Relaxed structures from a DFT study of an O vacancy holding one H in amorphous In-Ga oxide (In:Ga = 1:2)

They can include metastable forms and reference structures, such as a clean host or a free molecule. Learned potentials proposed many of the starting structures, and made any amorphous part.

A periodic cell (Ga48HIn24O107, charge +1), relaxed in r2SCAN:
180
Lattice="13.0655 0 0 0 13.0655 0 0 0 13.0655" pbc="T T T"
O 11.849 0.204 0.01
O 4.287 7.648 0.082
O 7.396 8.958 0.282
O 7.434 4.158 0.521
O 12.2 7.939 0.526
Ga 7.53 2.322 0.568
O 3.962 2.699 0.656
O 1.571 0.996 0.763
O 9.34 2.099 0.964
O 11.646 5.164 1.09
O 2.995 5.665 1.172
O 10.947 10.747 1.233
In 3.588 0.594 1.273
Ga 0.514 5.052 1.298
O 6.576 6.585 1.347
O 1.853 8.456 1.438
O 7.949 12.269 1.372
Ga 11.997 12.22 1.538
O 11.907 2.279 1.746
Ga 3.231 3.956 1.793
Ga 3.358 7.4 1.824
O 1.425 3.651 2.025
Ga 7.564 5.217 2.044
O 5.567 9.434 1.994
Ga 7.198 8.459 2.091
Ga 9.341 11.27 2.12
O 5.139 12.46 2.149
O 6.651 1.83 2.188
Ga 12.995 8.039 2.227
Ga 10.377 1.611 2.43
O 0.434 12.283 2.517
Ga 6.819 0.019 2.648
In 0.789 1.732 2.588
O 0.563 6.35 2.646
O 8.703 9.7 2.714
O 9.217 5.092 2.844
Ga 10.903 5.732 2.754
O 10.476 12.769 2.755
Ga 4.84 10.786 2.924
O 11.14 7.55 3.003
O 2.782 0.947 3.218
O 4.281 7.139 3.303
O 0.149 9.502 3.329
Ga 1.4 10.9 3.316
O 4.126 3.639 3.421
O 7.963 7.457 3.445
Ga 5.876 2.941 3.511
O 6.821 4.474 3.604
O 3.161 10.597 3.664
Ga 9.62 8.375 3.844
O 11.783 4.7 4.019
O 7.88 12.591 4.062
O 10.018 2.066 4.177
O 12.89 1.637 4.388
In 0.521 5.722 4.644
O 5.635 11.03 4.582
O 5.592 1.619 4.792
In 8.203 5.717 4.764
O 1.616 3.998 4.879
In 9.742 0.202 5.048
Ga 3.928 7.029 5.039
O 10.318 9.743 4.957
O 0.878 11.432 5.046
In 3.481 0.858 5.13
Ga 10.924 3.467 5.061
Ga 3.417 4.056 5.131
In 12.264 10.175 5.122
Ga 0.14 0.06 5.18
O 2.086 7.083 5.254
O 9.686 7.093 5.36
Ga 7.234 11.432 5.465
O 9.431 4.324 5.848
In 4.111 10.324 5.813
O 4.388 5.394 5.923
O 11.616 12.475 5.942
O 4.81 8.351 5.967
O 7.543 9.605 6
O 1.536 0.667 6.237
O 6.913 6.437 6.245
O 3.355 2.636 6.343
O 12.607 6.449 6.326
O 8.999 11.826 6.314
Ga 6.507 1.611 6.409
O 8.412 1.555 6.546
In 0.945 2.751 6.489
O 3.842 12.383 6.509
O 11.911 3.143 6.572
Ga 6.526 8.203 6.638
Ga 10.783 6.755 6.74
O 6.769 3.571 6.831
O 12.889 9.275 6.833
O 6.636 12.663 6.796
In 9.387 9.8 6.907
In 1.425 7.957 6.996
Ga 8.602 3.35 7.131
O 2.514 9.843 7.051
Ga 5.864 5.178 7.159
O 1.425 4.726 7.6
In 2.043 12.024 7.612
O 5.392 1.402 7.869
O 10.408 8.203 7.862
O 5.147 10.559 7.942
Ga 11.611 12.328 7.907
Ga 5.152 12.497 7.949
O 10.995 5.535 8.127
Ga 12.881 5.481 8.1
In 8.483 12.994 8.07
Ga 3.924 2.418 8.183
O 3.07 7.287 8.289
O 10.812 10.676 8.256
O 10.518 0.64 8.36
O 0.369 2.094 8.446
Ga 11.956 9.124 8.389
O 6.75 8.335 8.456
O 0.219 12.044 8.473
In 11.463 2.594 8.601
O 4.178 4.234 8.584
Ga 2.749 5.481 8.675
O 0.241 7.24 8.723
O 2.92 0.985 8.79
O 9.472 3.265 8.761
O 6.415 5.662 8.862
In 3.626 9.278 8.876
O 8.238 11.103 8.953
O 2.591 11.065 9.48
O 7.677 1.071 9.647
Ga 7.49 7.12 9.65
Ga 1.475 1.508 9.745
O 12.425 4.356 9.745
In 6.529 10.172 9.696
O 5.336 12.528 9.836
Ga 10.79 5.585 10.007
O 12.746 9.428 10.017
O 9.042 6.198 10.072
Ga 8.759 2.414 10.264
In 5.691 4.424 10.327
O 1.941 5.482 10.325
In 9.748 10.579 10.315
Ga 0.309 7.737 10.525
Ga 6.095 0.97 10.636
O 4.973 2.443 10.596
O 8.096 8.855 10.564
O 4.762 9.522 10.64
In 0.453 11.375 10.566
O 11.411 11.86 10.594
O 0.52 0.465 10.858
O 2.138 2.804 10.974
O 7.571 3.581 10.988
O 11.849 6.81 11.048
Ga 0.711 4.173 11.125
O 10.248 1.835 11.218
In 3.796 11.666 11.189
O 6.787 6.522 11.428
Ga 10.629 0.062 11.633
O 1.795 8.121 11.556
H 1.915 11.739 11.687
O 10.463 4.696 11.769
O 9.095 12.102 11.784
Ga 3.658 2.289 11.916
O 4.545 5.123 11.943
In 8.433 5.252 11.944
O 10.289 9.338 11.9
O 6.212 11.247 11.963
In 2.728 6.267 12.128
O 3.96 0.464 12.246
O 12.861 2.878 12.179
Ga 8.715 8.387 12.247
O 6.944 1.036 12.393
Ga 0.364 1.163 12.521
O 0.823 5.382 12.595
Ga 7.508 12.299 12.639
O 0.259 10.394 12.719
Ga 11.248 6.459 12.786
Ga 5.625 6.352 12.865
Ga 1.879 9.465 12.926
In 5.356 9.539 12.873
In 10.995 3.089 13.004
O 9.422 6.856 13.02
Ga 11.689 9.617 12.998
O 3.436 10.476 13.011

A periodic cell (Ga48HIn24O107, charge +1), relaxed in HSE06:
180
Lattice="13.0655 0 0 0 13.0655 0 0 0 13.0655" pbc="T T T"
Ga 11.511 9.52 0.033
O 4.263 7.704 0.077
O 7.334 8.928 0.239
O 7.522 4.11 0.517
O 12.164 7.888 0.512
Ga 7.607 2.28 0.636
O 3.956 2.717 0.689
O 1.585 1.075 0.762
O 9.397 2.017 1.019
O 11.631 5.155 1.105
Ga 12.52 11.821 1.075
O 2.989 5.686 1.157
In 3.572 0.602 1.32
Ga 0.478 5.027 1.332
O 6.557 6.561 1.315
O 10.963 10.816 1.26
O 1.831 8.527 1.379
O 7.946 12.289 1.416
O 11.939 2.284 1.672
Ga 3.224 3.984 1.807
Ga 3.308 7.438 1.79
Ga 7.554 5.211 2.007
O 5.595 9.492 2.014
O 1.429 3.675 2.089
Ga 7.228 8.527 2.074
O 6.629 1.833 2.204
Ga 13.013 8.033 2.2
Ga 9.416 11.358 2.173
O 5.098 12.471 2.228
O 0.709 12.116 2.3
Ga 10.502 1.52 2.474
In 0.79 1.738 2.562
O 0.583 6.357 2.645
O 8.754 9.735 2.645
Ga 6.8 0.023 2.672
O 9.199 5.151 2.827
Ga 10.897 5.744 2.764
O 11.141 7.561 2.96
Ga 4.853 10.788 3.006
O 10.335 12.776 2.997
O 2.784 1.006 3.247
O 4.188 7.183 3.293
Ga 1.458 10.802 3.317
O 4.127 3.69 3.433
O 7.955 7.515 3.424
O 0.184 9.428 3.374
Ga 5.87 2.962 3.515
O 6.834 4.48 3.58
Ga 9.63 8.4 3.79
O 3.195 10.506 3.754
O 11.793 4.72 4.02
O 12.749 1.474 4.21
O 10.045 2.11 4.183
O 7.762 12.669 4.15
In 0.524 5.742 4.652
In 8.22 5.731 4.715
O 5.611 11.031 4.664
O 5.565 1.692 4.837
O 1.601 4.019 4.945
O 10.34 9.751 4.919
In 9.723 0.21 5.008
Ga 3.907 7.069 5.035
O 0.852 11.452 4.974
In 3.484 0.909 5.143
Ga 10.952 3.47 5.064
Ga 3.408 4.092 5.133
In 12.282 10.175 5.106
Ga 0.116 0.06 5.183
O 2.075 7.094 5.322
O 9.703 7.089 5.284
Ga 7.205 11.479 5.513
O 9.471 4.362 5.859
O 4.389 5.428 5.922
In 4.077 10.358 5.874
O 4.791 8.379 5.972
O 7.55 9.648 6.009
O 11.622 12.458 5.97
O 1.498 0.736 6.217
O 6.928 6.468 6.179
O 12.579 6.43 6.315
O 9 11.859 6.324
Ga 6.527 1.649 6.422
O 3.348 2.68 6.36
O 3.845 12.449 6.532
O 8.419 1.591 6.566
In 1.018 2.806 6.629
O 11.98 3.108 6.56
Ga 6.531 8.227 6.574
Ga 10.752 6.73 6.689
O 6.799 3.617 6.825
O 12.877 9.27 6.827
In 9.419 9.831 6.834
O 6.648 12.71 6.848
In 1.448 8.019 7.037
Ga 8.629 3.38 7.127
Ga 5.903 5.225 7.11
O 2.499 9.919 7.155
O 1.41 4.749 7.65
In 2.093 12.207 7.694
O 10.362 8.2 7.777
O 5.41 1.468 7.883
O 5.165 10.601 7.94
Ga 11.608 12.305 7.879
Ga 5.171 12.551 7.989
Ga 12.85 5.516 8.079
O 10.973 5.561 8.112
In 8.512 13.021 8.072
Ga 3.95 2.484 8.18
O 10.801 10.662 8.258
O 10.55 0.636 8.366
O 3.029 7.364 8.38
O 6.781 8.303 8.389
Ga 11.905 9.06 8.355
O 0.231 12.016 8.457
O 0.379 2.046 8.562
In 11.482 2.576 8.568
O 4.133 4.273 8.639
O 2.925 1.063 8.744
Ga 2.727 5.538 8.714
O 0.209 7.265 8.713
O 9.521 3.284 8.755
O 6.388 5.676 8.834
In 3.612 9.399 8.931
O 8.246 11.159 9.007
O 2.796 11.316 9.505
O 7.729 1.126 9.62
Ga 7.492 7.091 9.613
In 6.576 10.094 9.566
O 12.39 4.353 9.704
Ga 1.535 1.468 9.826
O 5.437 12.618 9.852
Ga 10.763 5.536 9.99
O 12.559 9.364 10.039
O 9.027 6.16 10.061
Ga 8.787 2.462 10.259
In 5.661 4.458 10.318
O 1.885 5.465 10.339
In 9.759 10.595 10.316
Ga 0.232 7.709 10.53
O 8.087 8.824 10.505
In 0.356 11.309 10.466
Ga 6.184 1.064 10.631
O 4.84 9.566 10.619
O 11.396 11.919 10.583
O 4.984 2.47 10.651
O 7.547 3.613 10.915
O 0.973 0.214 11.013
O 2.139 2.787 11.025
Ga 0.671 4.132 11.09
O 11.813 6.741 11.052
In 4.002 11.727 11.211
O 10.182 1.805 11.281
H 1.675 10.414 11.252
O 6.788 6.53 11.411
O 1.67 8.018 11.626
Ga 10.59 0.05 11.698
O 10.433 4.652 11.786
O 9.083 12.067 11.833
O 4.526 5.194 11.911
In 8.405 5.231 11.934
O 10.198 9.342 11.91
Ga 3.67 2.286 11.961
O 12.767 2.739 11.961
In 2.664 6.219 12.144
O 6.102 11.342 12.12
Ga 8.636 8.346 12.198
O 3.897 0.464 12.301
O 6.995 1.063 12.398
Ga 0.409 1.148 12.486
O 0.805 5.238 12.618
Ga 7.497 12.317 12.689
Ga 5.601 6.421 12.836
Ga 11.2 6.395 12.778
Ga 1.824 9.526 12.814
In 5.309 9.586 12.922
O 3.384 10.564 12.933
O 11.95 0.135 13.021
In 10.986 3.039 12.996
O 9.389 6.844 12.982
O 0.086 10.43 12.999
